Crystal record: Rb3AuBr2 (Immm)

Rb3AuBr2 was built from Rb3AuI2 (Immm; itself a constructed crystal) by replacing I by Br.

Method
The geometry is from HSE06 (VASP, 450 eV cutoff) under symmetry constraints. Single-point runs followed with the hybrid DD-r2SCANH (VASP). Values from r2SCAN (VASP) and the machine-learned potential PET-OMAD-S follow a separate relaxation.

Computing times, on virtual CPUs of a shared Intel Xeon server
Method | k-points | One run
HSE06 (VASP) | 3×3×3 | 7.4 min on 2 CPUs
r2SCAN (VASP) | 5×5×5 | 3.8 min on 1 CPU
TPSS (VASP) | 5×5×5 | 5 min on 1 CPU
DD-r2SCANH (VASP) | 3×3×3 | 4.1 min on 2 CPUs
PET-OMAD-S | n/a | under 1 s on 1 CPU
One run is the wall time to compute the 6-atom cell from scratch, at fixed geometry with those k-points, plus any analysis of its bands, orbitals and charges, which differs between methods. One run of DD-r2SCANH (VASP) leaves out the run for its permittivity. Semilocal runs correct the energies, forces and stresses of HSE06 (VASP) for a coarse k-mesh, and a single run's time leaves them out.

The DD-r2SCANH k-mesh misses a band edge, which was reached by a step of 0.33 eV along the r2SCAN bands. The formation energy's elemental references include the Br2 molecule. DD-r2SCANH is a dielectric-dependent global hybrid on r2SCAN, whose share of exact exchange is 1/ε∞. By the cell's electronic permittivity in PBEsol, 1/ε∞ is 35.3%. The HSE06 k-mesh is coarse, which can put its gap about 0.05 eV off.

Structure
The crystal is orthorhombic (Immm). Its primitive cell in JSON:
{"lattice_angstrom": [[-4.9631, 0.0, 0.0], [0.0, 7.0299, 0.0], [2.4815, -3.5149, -7.4785]], "species": ["Rb", "Rb", "Rb", "Br", "Br", "Au"], "fractional": [[0.0, 0.0, 0.0], [0.6712, 0.6712, 0.3425], [0.3288, 0.3288, 0.6575], [0.334, 0.834, 0.668], [0.666, 0.166, 0.332], [0.0, 0.5, 0.0]]}

Properties
Property | Method and value
Band gap (eV) | HSE06 gives 3.79, r2SCAN gives 3.69, DD-r2SCANH gives 5.19
Formation energy (eV/atom) | HSE06 gives −1.353, r2SCAN gives −1.474, PET-OMAD-S gives −1.231
Volume per atom (Å³) | HSE06 gives 43.49, r2SCAN gives 41.81, PET-OMAD-S gives 40.41
Bulk modulus (GPa) | PET-OMAD-S gives 13
Harmonic-mean hole mass (m_e) | r2SCAN gives 2.06
Shear modulus (GPa) | PET-OMAD-S gives 7

In HSE06 the gap is indirect.

Stability
At 0 K, PBEsol in the program VASP finds no imaginary vibration at the zone centre.